Relaxed structures from a DFT study of H at the Σ3 (112)[1-10] symmetric tilt grain boundary in fcc Rh

They can include metastable forms and reference structures, such as a clean host or a free molecule. Learned potentials proposed many of the starting structures, and made any amorphous part.

A periodic cell (1 H and 128 Rh atoms), relaxed in r2SCAN with the first 24 atoms held:
129
Lattice="5.3749 6.5829 0 -5.3749 6.5829 0 0 0 25.2378" pbc="T T T"
Rh 0.672 1.58 0.533
Rh -2.016 8.163 0.533
Rh 0.672 8.163 0.533
Rh 3.359 8.163 0.533
Rh -3.359 6.036 1.347
Rh -0.672 6.036 1.347
Rh 2.016 6.036 1.347
Rh 4.703 6.036 1.347
Rh -2.016 3.812 1.971
Rh 0.672 3.812 1.971
Rh -2.016 10.395 1.971
Rh 0.672 10.395 1.971
Rh -4.703 7.104 23.267
Rh -2.016 7.104 23.267
Rh 0.672 7.104 23.267
Rh 3.359 7.104 23.267
Rh -0.672 2.744 23.891
Rh 2.016 2.744 23.891
Rh -0.672 9.327 23.891
Rh 2.016 9.327 23.891
Rh -2.016 4.871 24.705
Rh 0.672 4.871 24.705
Rh 3.359 4.871 24.705
Rh 0.672 11.454 24.705
Rh -0.672 1.647 2.814
Rh -3.359 8.23 2.814
Rh -0.672 8.23 2.814
Rh 2.016 8.23 2.813
Rh -4.703 6.025 3.642
Rh -2.016 6.025 3.642
Rh 0.672 6.025 3.641
Rh 3.359 6.025 3.642
Rh -0.673 3.837 4.332
Rh 2.015 3.837 4.332
Rh -0.673 10.42 4.332
Rh 2.014 10.42 4.332
Rh 0.671 1.651 5.145
Rh -2.015 8.234 5.145
Rh 0.672 8.234 5.146
Rh 3.359 8.234 5.146
Rh -3.361 6.045 5.949
Rh -0.671 6.044 5.946
Rh 2.014 6.043 5.949
Rh 4.7 6.044 5.948
Rh -2.015 3.842 6.659
Rh 0.672 3.841 6.659
Rh -2.015 10.424 6.659
Rh 0.672 10.424 6.659
Rh -0.673 1.652 7.467
Rh -3.361 8.237 7.466
Rh -0.673 8.234 7.466
Rh 2.014 8.235 7.466
Rh -4.705 6.052 8.272
Rh -2.013 6.053 8.27
Rh 0.671 6.05 8.278
Rh 3.358 6.05 8.277
Rh -0.674 3.863 8.966
Rh 2.014 3.863 8.966
Rh -0.673 10.445 8.965
Rh 2.014 10.446 8.967
Rh 0.665 1.662 9.797
Rh -2.014 8.243 9.796
Rh 0.67 8.236 9.8
Rh 3.355 8.236 9.799
Rh -3.36 6.049 10.609
Rh -0.674 6.073 10.646
Rh 2.014 6.071 10.647
Rh 4.698 6.073 10.643
Rh -2.009 3.837 11.26
Rh 0.666 3.855 11.258
Rh -2.014 10.436 11.256
Rh 0.661 10.419 11.262
Rh -0.683 1.727 12.088
Rh -0.672 8.305 12.088
Rh 2.013 8.303 12.089
Rh -3.357 8.35 12.099
H -3.661 6.56 12.334
Rh -3.356 4.941 13.168
Rh -0.672 4.986 13.156
Rh 2.013 4.984 13.155
Rh -0.682 11.562 13.157
Rh -4.717 7.126 13.982
Rh -2.003 7.124 13.981
Rh 0.672 7.117 13.96
Rh 3.354 7.117 13.961
Rh -0.676 2.757 14.597
Rh 2.014 2.761 14.609
Rh -0.673 9.339 14.598
Rh 2.012 9.328 14.614
Rh -2.016 4.923 15.447
Rh 0.67 4.926 15.44
Rh 3.357 4.927 15.44
Rh 0.667 11.504 15.448
Rh -3.36 7.132 16.271
Rh -0.674 7.131 16.265
Rh 2.014 7.128 16.267
Rh 4.701 7.13 16.264
Rh -2.016 2.736 16.964
Rh 0.67 2.738 16.962
Rh -2.017 9.322 16.962
Rh 0.67 9.319 16.964
Rh -3.361 4.927 17.774
Rh -0.672 4.927 17.775
Rh 2.014 4.926 17.774
Rh -0.675 11.51 17.775
Rh -4.705 7.119 18.576
Rh -2.015 7.119 18.577
Rh 0.671 7.118 18.574
Rh 3.358 7.119 18.576
Rh -0.674 2.739 19.29
Rh 2.014 2.74 19.289
Rh -0.674 9.322 19.29
Rh 2.014 9.322 19.29
Rh -2.016 4.931 20.093
Rh 0.671 4.931 20.093
Rh 3.358 4.931 20.093
Rh 0.671 11.514 20.093
Rh -3.36 7.12 20.904
Rh -0.672 7.12 20.904
Rh 2.015 7.12 20.906
Rh 4.702 7.12 20.904
Rh -2.016 2.725 21.597
Rh 0.672 2.725 21.597
Rh -2.016 9.308 21.597
Rh 0.671 9.308 21.597
Rh -3.36 4.934 22.424
Rh -0.672 4.934 22.425
Rh 2.015 4.934 22.425
Rh -0.672 11.517 22.424

A periodic cell (1 H and 128 Rh atoms), relaxed in r2SCAN with the first 24 atoms held:
129
Lattice="5.3749 6.5829 0 -5.3749 6.5829 0 0 0 25.2378" pbc="T T T"
Rh 0.672 1.58 0.533
Rh -2.016 8.163 0.533
Rh 0.672 8.163 0.533
Rh 3.359 8.163 0.533
Rh -3.359 6.036 1.347
Rh -0.672 6.036 1.347
Rh 2.016 6.036 1.347
Rh 4.703 6.036 1.347
Rh -2.016 3.812 1.971
Rh 0.672 3.812 1.971
Rh -2.016 10.395 1.971
Rh 0.672 10.395 1.971
Rh -4.703 7.104 23.267
Rh -2.016 7.104 23.267
Rh 0.672 7.104 23.267
Rh 3.359 7.104 23.267
Rh -0.672 2.744 23.891
Rh 2.016 2.744 23.891
Rh -0.672 9.327 23.891
Rh 2.016 9.327 23.891
Rh -2.016 4.871 24.705
Rh 0.672 4.871 24.705
Rh 3.359 4.871 24.705
Rh 0.672 11.454 24.705
Rh -0.672 1.645 2.814
Rh -3.359 8.228 2.814
Rh -0.672 8.228 2.813
Rh 2.016 8.227 2.814
Rh -4.703 6.021 3.642
Rh -2.015 6.021 3.643
Rh 0.672 6.02 3.642
Rh 3.359 6.021 3.643
Rh -0.673 3.833 4.333
Rh 2.014 3.833 4.333
Rh -0.673 10.415 4.333
Rh 2.014 10.415 4.333
Rh 0.671 1.645 5.146
Rh -2.016 8.228 5.146
Rh 0.671 8.228 5.144
Rh 3.359 8.228 5.146
Rh 4.701 6.037 5.95
Rh -3.361 6.037 5.95
Rh -0.674 6.037 5.95
Rh 2.014 6.037 5.95
Rh -2.016 3.834 6.661
Rh 0.672 3.834 6.66
Rh -2.015 10.417 6.661
Rh 0.672 10.416 6.662
Rh -0.674 1.643 7.465
Rh -3.36 8.226 7.465
Rh -0.672 8.225 7.465
Rh 2.013 8.225 7.465
Rh -4.704 6.037 8.278
Rh -2.016 6.039 8.278
Rh 0.671 6.039 8.279
Rh 3.359 6.039 8.278
Rh -0.674 3.851 8.967
Rh 2.014 3.851 8.967
Rh -0.673 10.432 8.97
Rh 2.013 10.432 8.97
Rh 0.67 1.643 9.79
Rh -2.019 8.227 9.798
Rh 0.67 8.226 9.799
Rh 3.358 8.227 9.797
Rh -3.361 6.054 10.64
Rh -0.674 6.061 10.643
Rh 2.014 6.061 10.643
Rh 4.702 6.054 10.64
Rh -2.019 3.837 11.265
Rh 0.67 3.846 11.255
Rh -2.016 10.421 11.265
Rh 0.67 10.416 11.27
Rh -0.691 1.697 12.071
Rh -3.345 8.28 12.071
Rh -0.674 8.293 12.084
Rh 2.013 8.293 12.084
Rh -0.676 5.004 13.149
Rh 2.013 5.004 13.149
Rh -3.36 4.986 13.153
Rh -0.678 11.57 13.153
H 0.674 2.435 13.401
Rh -4.705 7.091 13.968
Rh -2.009 7.117 13.965
Rh 0.67 7.129 13.964
Rh 3.348 7.117 13.965
Rh -0.698 2.768 14.602
Rh 2.037 2.768 14.603
Rh -0.673 9.344 14.599
Rh 2.013 9.344 14.599
Rh -2.018 4.933 15.44
Rh 0.669 4.944 15.439
Rh 3.358 4.933 15.44
Rh 0.67 11.509 15.44
Rh -3.36 7.139 16.267
Rh -0.674 7.141 16.266
Rh 2.014 7.14 16.266
Rh 4.7 7.138 16.267
Rh -2.019 2.745 16.968
Rh 0.67 2.748 16.966
Rh -2.015 9.328 16.969
Rh 0.67 9.325 16.963
Rh -3.361 4.932 17.772
Rh -0.673 4.933 17.772
Rh 2.014 4.934 17.772
Rh -0.673 11.515 17.772
Rh -4.704 7.123 18.575
Rh -2.016 7.124 18.575
Rh 0.671 7.124 18.576
Rh 3.359 7.124 18.575
Rh -0.673 2.744 19.288
Rh 2.014 2.745 19.289
Rh -0.671 9.326 19.294
Rh 2.012 9.326 19.294
Rh -2.016 4.935 20.092
Rh 0.671 4.935 20.092
Rh 3.359 4.935 20.092
Rh 0.671 11.518 20.092
Rh -3.36 7.123 20.903
Rh -0.672 7.122 20.905
Rh 2.015 7.122 20.904
Rh 4.702 7.123 20.904
Rh -2.015 2.728 21.597
Rh 0.672 2.728 21.597
Rh -2.017 9.31 21.597
Rh 0.671 9.31 21.597
Rh -3.359 4.936 22.424
Rh -0.672 4.936 22.424
Rh 2.015 4.936 22.424
Rh -0.672 11.518 22.424

A periodic cell (1 H and 128 Rh atoms), relaxed in r2SCAN with the first 24 atoms held:
129
Lattice="5.3749 6.5829 0 -5.3749 6.5829 0 0 0 25.2378" pbc="T T T"
Rh 0.672 1.58 0.533
Rh -2.016 8.163 0.533
Rh 0.672 8.163 0.533
Rh 3.359 8.163 0.533
Rh -3.359 6.036 1.347
Rh -0.672 6.036 1.347
Rh 2.016 6.036 1.347
Rh 4.703 6.036 1.347
Rh -2.016 3.812 1.971
Rh 0.672 3.812 1.971
Rh -2.016 10.395 1.971
Rh 0.672 10.395 1.971
Rh -4.703 7.104 23.267
Rh -2.016 7.104 23.267
Rh 0.672 7.104 23.267
Rh 3.359 7.104 23.267
Rh -0.672 2.744 23.891
Rh 2.016 2.744 23.891
Rh -0.672 9.327 23.891
Rh 2.016 9.327 23.891
Rh -2.016 4.871 24.705
Rh 0.672 4.871 24.705
Rh 3.359 4.871 24.705
Rh 0.672 11.454 24.705
Rh -0.672 1.646 2.814
Rh -3.359 8.229 2.814
Rh -0.672 8.229 2.813
Rh 2.015 8.229 2.813
Rh -4.703 6.023 3.642
Rh -2.016 6.023 3.642
Rh 0.672 6.023 3.642
Rh 3.359 6.023 3.642
Rh -0.673 3.835 4.333
Rh 2.014 3.835 4.333
Rh -0.673 10.418 4.333
Rh 2.014 10.418 4.333
Rh 0.671 1.649 5.145
Rh -2.015 8.232 5.146
Rh 0.672 8.233 5.147
Rh 3.358 8.232 5.146
Rh -3.36 6.042 5.949
Rh -0.672 6.041 5.947
Rh 2.012 6.041 5.947
Rh 4.7 6.042 5.949
Rh -2.017 3.839 6.661
Rh 0.672 3.84 6.661
Rh -2.015 10.422 6.661
Rh 0.672 10.421 6.663
Rh -0.674 1.649 7.465
Rh -3.359 8.232 7.465
Rh -0.673 8.231 7.467
Rh 2.014 8.23 7.467
Rh -4.703 6.044 8.268
Rh -2.015 6.046 8.273
Rh 0.671 6.045 8.28
Rh 3.358 6.046 8.274
Rh -0.675 3.858 8.969
Rh 2.016 3.858 8.969
Rh -0.671 10.442 8.973
Rh 2.012 10.441 8.973
Rh 0.67 1.675 9.778
Rh -2.009 8.236 9.797
Rh 0.67 8.229 9.803
Rh 3.35 8.235 9.796
Rh -3.344 6.051 10.647
Rh -0.676 6.065 10.645
Rh 2.017 6.065 10.645
Rh 4.685 6.052 10.648
Rh -2.014 3.836 11.268
Rh 0.67 3.852 11.264
Rh -2.02 10.419 11.268
Rh 0.67 10.409 11.277
H -4.7 6.897 11.54
Rh -0.681 1.732 12.1
Rh -3.355 8.315 12.1
Rh -0.677 8.293 12.089
Rh 2.017 8.292 12.089
Rh -3.359 4.974 13.165
Rh -0.675 4.989 13.156
Rh 2.013 4.989 13.156
Rh -0.678 11.556 13.165
Rh -4.705 7.118 13.986
Rh -2.014 7.116 13.969
Rh 0.67 7.117 13.962
Rh 3.355 7.116 13.969
Rh -0.675 2.759 14.601
Rh 2.014 2.759 14.601
Rh -0.674 9.338 14.599
Rh 2.014 9.338 14.599
Rh -2.017 4.927 15.441
Rh 0.669 4.928 15.439
Rh 3.356 4.927 15.442
Rh 0.67 11.507 15.446
Rh -3.36 7.133 16.267
Rh -0.673 7.134 16.265
Rh 2.013 7.134 16.265
Rh 4.7 7.133 16.267
Rh -2.017 2.739 16.962
Rh 0.67 2.74 16.961
Rh -2.017 9.322 16.962
Rh 0.67 9.32 16.962
Rh -3.36 4.928 17.774
Rh -0.673 4.928 17.773
Rh 2.013 4.928 17.773
Rh -0.674 11.511 17.774
Rh -4.704 7.12 18.576
Rh -2.015 7.12 18.575
Rh 0.671 7.119 18.574
Rh 3.358 7.12 18.575
Rh -0.673 2.741 19.289
Rh 2.014 2.74 19.288
Rh -0.673 9.323 19.289
Rh 2.014 9.323 19.289
Rh -2.016 4.932 20.092
Rh 0.671 4.932 20.093
Rh 3.358 4.932 20.092
Rh 0.671 11.515 20.092
Rh -3.36 7.121 20.904
Rh -0.672 7.12 20.905
Rh 2.015 7.12 20.905
Rh 4.702 7.121 20.904
Rh -2.016 2.726 21.596
Rh 0.671 2.726 21.596
Rh -2.016 9.309 21.596
Rh 0.672 9.309 21.597
Rh -3.359 4.934 22.424
Rh -0.672 4.934 22.424
Rh 2.015 4.934 22.424
Rh -0.672 11.517 22.424

A periodic cell (1 H and 128 Rh atoms), relaxed in r2SCAN with the first 24 atoms held:
129
Lattice="5.3749 6.5829 0 -5.3749 6.5829 0 0 0 25.2378" pbc="T T T"
Rh 0.672 1.58 0.533
Rh -2.016 8.163 0.533
Rh 0.672 8.163 0.533
Rh 3.359 8.163 0.533
Rh -3.359 6.036 1.347
Rh -0.672 6.036 1.347
Rh 2.016 6.036 1.347
Rh 4.703 6.036 1.347
Rh -2.016 3.812 1.971
Rh 0.672 3.812 1.971
Rh -2.016 10.395 1.971
Rh 0.672 10.395 1.971
Rh -4.703 7.104 23.267
Rh -2.016 7.104 23.267
Rh 0.672 7.104 23.267
Rh 3.359 7.104 23.267
Rh -0.672 2.744 23.891
Rh 2.016 2.744 23.891
Rh -0.672 9.327 23.891
Rh 2.016 9.327 23.891
Rh -2.016 4.871 24.705
Rh 0.672 4.871 24.705
Rh 3.359 4.871 24.705
Rh 0.672 11.454 24.705
Rh -0.672 1.645 2.814
Rh -3.359 8.227 2.814
Rh -0.672 8.228 2.814
Rh 2.015 8.228 2.814
Rh -4.703 6.02 3.643
Rh -2.016 6.021 3.643
Rh 0.672 6.021 3.641
Rh 3.359 6.021 3.643
Rh -0.674 3.832 4.333
Rh 2.015 3.832 4.333
Rh -0.673 10.415 4.334
Rh 2.014 10.415 4.334
Rh 0.671 1.644 5.147
Rh -2.017 8.229 5.146
Rh 0.671 8.229 5.147
Rh 3.359 8.229 5.146
Rh -3.362 6.037 5.948
Rh -0.676 6.039 5.947
Rh 2.016 6.038 5.948
Rh 4.702 6.037 5.948
Rh -2.016 3.835 6.663
Rh 0.672 3.831 6.655
Rh -2.016 10.418 6.663
Rh 0.672 10.418 6.664
Rh -0.672 1.642 7.469
Rh -3.362 8.225 7.469
Rh -0.675 8.229 7.468
Rh 2.016 8.229 7.468
Rh 0.671 6.058 8.245
Rh -4.703 6.035 8.278
Rh -2.025 6.041 8.277
Rh 3.368 6.041 8.277
Rh -0.69 3.834 8.967
Rh 2.03 3.834 8.967
Rh -0.673 10.433 8.975
Rh 2.013 10.433 8.975
Rh 0.67 1.629 9.805
Rh -2.015 8.225 9.805
Rh 0.67 8.238 9.807
Rh 3.355 8.225 9.806
H 0.671 5.074 9.929
Rh -3.363 6.053 10.647
Rh 4.703 6.054 10.647
Rh -0.708 6.079 10.685
Rh 2.049 6.08 10.686
Rh -2.026 3.828 11.283
Rh 0.67 3.805 11.314
Rh -2.009 10.411 11.283
Rh 0.67 10.423 11.275
Rh -0.677 1.697 12.091
Rh -3.358 8.28 12.091
Rh -0.673 8.302 12.098
Rh 2.012 8.303 12.098
Rh -3.364 4.995 13.16
Rh -0.682 4.99 13.169
Rh 2.019 4.99 13.169
Rh -0.674 11.578 13.16
Rh -4.705 7.121 13.97
Rh -2.015 7.12 13.97
Rh 0.67 7.12 13.967
Rh 3.356 7.121 13.97
Rh -0.675 2.761 14.596
Rh 2.014 2.761 14.596
Rh -0.674 9.346 14.599
Rh 2.013 9.346 14.6
Rh -2.02 4.931 15.444
Rh 0.669 4.931 15.443
Rh 3.358 4.931 15.444
Rh 0.669 11.515 15.442
Rh -3.361 7.138 16.267
Rh -0.673 7.139 16.267
Rh 2.013 7.139 16.267
Rh 4.701 7.138 16.267
Rh -2.017 2.743 16.961
Rh 0.67 2.743 16.96
Rh -2.018 9.326 16.96
Rh 0.67 9.326 16.961
Rh -3.361 4.931 17.774
Rh -0.674 4.932 17.773
Rh 2.014 4.932 17.773
Rh -0.673 11.514 17.774
Rh -4.704 7.122 18.575
Rh -2.016 7.123 18.575
Rh 0.671 7.123 18.576
Rh 3.358 7.123 18.575
Rh -0.673 2.743 19.288
Rh 2.014 2.743 19.288
Rh -0.674 9.326 19.289
Rh 2.014 9.326 19.289
Rh -2.016 4.934 20.092
Rh 0.671 4.934 20.092
Rh 3.359 4.934 20.092
Rh 0.671 11.517 20.093
Rh -3.36 7.122 20.904
Rh -0.672 7.122 20.904
Rh 2.015 7.122 20.904
Rh 4.702 7.122 20.904
Rh -2.016 2.727 21.596
Rh 0.671 2.727 21.596
Rh -2.016 9.31 21.596
Rh 0.671 9.31 21.596
Rh -3.359 4.935 22.424
Rh -0.672 4.935 22.424
Rh 2.015 4.935 22.424
Rh -0.672 11.518 22.424

A periodic cell (1 H and 128 Rh atoms), relaxed in r2SCAN with the first 24 atoms held:
129
Lattice="5.3749 6.5829 0 -5.3749 6.5829 0 0 0 25.2378" pbc="T T T"
Rh 0.672 1.58 0.533
Rh -2.016 8.163 0.533
Rh 0.672 8.163 0.533
Rh 3.359 8.163 0.533
Rh -3.359 6.036 1.347
Rh -0.672 6.036 1.347
Rh 2.016 6.036 1.347
Rh 4.703 6.036 1.347
Rh -2.016 3.812 1.971
Rh 0.672 3.812 1.971
Rh -2.016 10.395 1.971
Rh 0.672 10.395 1.971
Rh -4.703 7.104 23.267
Rh -2.016 7.104 23.267
Rh 0.672 7.104 23.267
Rh 3.359 7.104 23.267
Rh -0.672 2.744 23.891
Rh 2.016 2.744 23.891
Rh -0.672 9.327 23.891
Rh 2.016 9.327 23.891
Rh -2.016 4.871 24.705
Rh 0.672 4.871 24.705
Rh 3.359 4.871 24.705
Rh 0.672 11.454 24.705
Rh -0.672 1.646 2.813
Rh -3.359 8.229 2.813
Rh -0.671 8.229 2.813
Rh 2.016 8.229 2.814
Rh -4.705 6.022 3.641
Rh -2.014 6.022 3.641
Rh 0.673 6.021 3.642
Rh 3.358 6.021 3.643
Rh -0.673 3.834 4.333
Rh 2.014 3.834 4.334
Rh -0.674 10.417 4.333
Rh 2.014 10.416 4.334
Rh 0.669 1.649 5.144
Rh -2.014 8.232 5.144
Rh 0.672 8.23 5.145
Rh 3.358 8.23 5.145
Rh -3.361 6.036 5.937
Rh -0.672 6.042 5.948
Rh 4.7 6.041 5.948
Rh 2.014 6.04 5.951
Rh -2.017 3.836 6.664
Rh 0.67 3.84 6.665
Rh -2.014 10.422 6.665
Rh 0.674 10.419 6.664
Rh -3.361 8.251 7.441
Rh -0.684 1.649 7.464
Rh -0.662 8.232 7.464
Rh 2.014 8.226 7.47
Rh -4.727 6.02 8.269
Rh -1.992 6.021 8.269
Rh 0.673 6.043 8.284
Rh 3.358 6.043 8.284
Rh -0.673 3.851 8.979
Rh 2.014 3.865 8.977
H -3.359 7.124 9.034
Rh -0.674 10.434 8.979
Rh 2.014 10.424 8.98
Rh 0.646 1.666 9.821
Rh -1.994 8.249 9.821
Rh 0.672 8.225 9.809
Rh 3.356 8.225 9.809
Rh -3.361 6.043 10.707
Rh -0.665 6.058 10.661
Rh 2.014 6.062 10.656
Rh 4.693 6.057 10.661
Rh -2.017 3.833 11.278
Rh 0.67 3.84 11.279
Rh -2.017 10.424 11.279
Rh 0.67 10.416 11.278
Rh -0.675 1.708 12.097
Rh -3.362 8.306 12.105
Rh -0.673 8.291 12.097
Rh 2.014 8.292 12.095
Rh -3.362 4.984 13.172
Rh -0.675 4.992 13.161
Rh 2.012 4.994 13.162
Rh -0.675 11.575 13.161
Rh -4.704 7.117 13.97
Rh -2.018 7.118 13.97
Rh 0.671 7.12 13.969
Rh 3.357 7.12 13.969
Rh -0.674 2.761 14.599
Rh 2.014 2.761 14.599
Rh -0.674 9.343 14.599
Rh 2.013 9.34 14.602
Rh -2.017 4.929 15.444
Rh 0.669 4.93 15.442
Rh 3.357 4.93 15.442
Rh 0.669 11.511 15.444
Rh -3.361 7.137 16.268
Rh -0.674 7.137 16.267
Rh 2.014 7.136 16.268
Rh 4.702 7.137 16.267
Rh -2.017 2.741 16.962
Rh 0.67 2.742 16.961
Rh -2.017 9.325 16.961
Rh 0.67 9.324 16.962
Rh -3.361 4.93 17.774
Rh -0.673 4.93 17.774
Rh 2.014 4.93 17.774
Rh -0.674 11.513 17.774
Rh -4.703 7.122 18.576
Rh -2.016 7.122 18.576
Rh 0.671 7.121 18.576
Rh 3.359 7.121 18.576
Rh -0.673 2.742 19.289
Rh 2.014 2.742 19.289
Rh -0.673 9.325 19.289
Rh 2.014 9.325 19.289
Rh -2.016 4.933 20.092
Rh 0.671 4.933 20.093
Rh 3.359 4.933 20.093
Rh 0.671 11.516 20.093
Rh -3.36 7.122 20.904
Rh -0.672 7.122 20.904
Rh 2.015 7.122 20.904
Rh 4.703 7.122 20.904
Rh -2.016 2.727 21.596
Rh 0.672 2.727 21.597
Rh -2.016 9.309 21.596
Rh 0.672 9.309 21.597
Rh -3.36 4.935 22.424
Rh -0.672 4.935 22.425
Rh 2.015 4.935 22.425
Rh -0.672 11.518 22.425

A periodic cell (1 H and 127 Rh atoms), relaxed in r2SCAN with the first 24 atoms held:
128
Lattice="5.3749 6.5829 0 -5.3749 6.5829 0 0 0 25.2378" pbc="T T T"
Rh 0.672 1.58 0.533
Rh -2.016 8.163 0.533
Rh 0.672 8.163 0.533
Rh 3.359 8.163 0.533
Rh -3.359 6.036 1.347
Rh -0.672 6.036 1.347
Rh 2.016 6.036 1.347
Rh 4.703 6.036 1.347
Rh -2.016 3.812 1.971
Rh 0.672 3.812 1.971
Rh -2.016 10.395 1.971
Rh 0.672 10.395 1.971
Rh -4.703 7.104 23.267
Rh -2.016 7.104 23.267
Rh 0.672 7.104 23.267
Rh 3.359 7.104 23.267
Rh -0.672 2.744 23.891
Rh 2.016 2.744 23.891
Rh -0.672 9.327 23.891
Rh 2.016 9.327 23.891
Rh -2.016 4.871 24.705
Rh 0.672 4.871 24.705
Rh 3.359 4.871 24.705
Rh 0.672 11.454 24.705
Rh -0.672 1.643 2.821
Rh -3.359 8.224 2.82
Rh -0.672 8.225 2.818
Rh 2.015 8.224 2.821
Rh -4.703 6.018 3.65
Rh -2.015 6.015 3.648
Rh 0.671 6.015 3.648
Rh 3.359 6.019 3.65
Rh -0.673 3.825 4.344
Rh 2.015 3.828 4.341
Rh -0.673 10.408 4.34
Rh 2.014 10.411 4.34
Rh 0.677 1.638 5.167
Rh -2.014 8.22 5.155
Rh 0.669 8.22 5.156
Rh 3.353 8.221 5.167
Rh -3.361 6.026 5.961
Rh -0.674 6.029 5.965
Rh 2.014 6.026 5.961
Rh 4.701 6.028 5.965
Rh -2.02 3.825 6.673
Rh 0.675 3.825 6.673
Rh -2.012 10.403 6.68
Rh 0.668 10.403 6.68
Rh -0.674 1.64 7.478
Rh -3.355 8.21 7.485
Rh -0.673 8.211 7.486
Rh 2.008 8.21 7.486
Rh -4.702 6.023 8.293
Rh -2.008 6.028 8.303
Rh 0.664 6.028 8.303
Rh 3.358 6.023 8.294
Rh -0.674 3.838 8.979
Rh 2.018 3.833 8.989
Rh -0.674 10.406 9.011
Rh 2.01 10.417 8.989
Rh 0.668 1.634 9.805
Rh -2.01 8.205 9.848
Rh 0.663 8.204 9.848
Rh 3.359 8.217 9.806
Rh -3.364 6.048 10.655
Rh 2.017 6.047 10.655
Rh 4.701 6.035 10.657
Rh -0.674 6.08 10.682
Rh -2.021 3.82 11.274
Rh 0.673 3.82 11.274
Rh -1.999 10.361 11.302
Rh 0.653 10.362 11.3
Rh -0.674 1.703 12.092
Rh -3.375 8.292 12.074
Rh 2.026 8.293 12.075
H -0.677 6.745 12.471
Rh -3.377 4.999 13.145
Rh 2.027 4.999 13.145
Rh -0.675 11.576 13.148
Rh -0.675 4.971 13.157
Rh -1.996 7.175 13.888
Rh 0.65 7.174 13.888
Rh -4.698 7.123 13.961
Rh 3.351 7.123 13.961
Rh -0.673 2.771 14.588
Rh 2.019 2.772 14.566
Rh -0.674 9.357 14.616
Rh 2.009 9.354 14.565
Rh -2.02 4.945 15.424
Rh 0.672 4.944 15.425
Rh 3.355 4.94 15.433
Rh 0.672 11.523 15.433
Rh -3.349 7.147 16.237
Rh 2.002 7.147 16.236
Rh -0.673 7.155 16.223
Rh 4.701 7.141 16.254
Rh -2.019 2.754 16.938
Rh 0.672 2.754 16.938
Rh -2.017 9.334 16.95
Rh 0.67 9.334 16.95
Rh -3.359 4.942 17.763
Rh -0.673 4.942 17.758
Rh 2.012 4.942 17.763
Rh -0.673 11.522 17.766
Rh -4.699 7.133 18.552
Rh -2.013 7.129 18.56
Rh 0.668 7.129 18.56
Rh 3.354 7.133 18.552
Rh -0.673 2.748 19.275
Rh 2.015 2.749 19.274
Rh -0.674 9.331 19.281
Rh 2.013 9.333 19.274
Rh -2.015 4.939 20.082
Rh 0.67 4.938 20.083
Rh 3.359 4.942 20.084
Rh 0.671 11.524 20.084
Rh -3.359 7.127 20.892
Rh -0.672 7.126 20.899
Rh 2.014 7.128 20.892
Rh 4.702 7.128 20.89
Rh -2.015 2.73 21.59
Rh 0.671 2.73 21.591
Rh -2.017 9.315 21.59
Rh 0.673 9.315 21.59
Rh -3.359 4.938 22.419
Rh -0.672 4.938 22.42
Rh 2.015 4.937 22.419
Rh -0.672 11.521 22.419
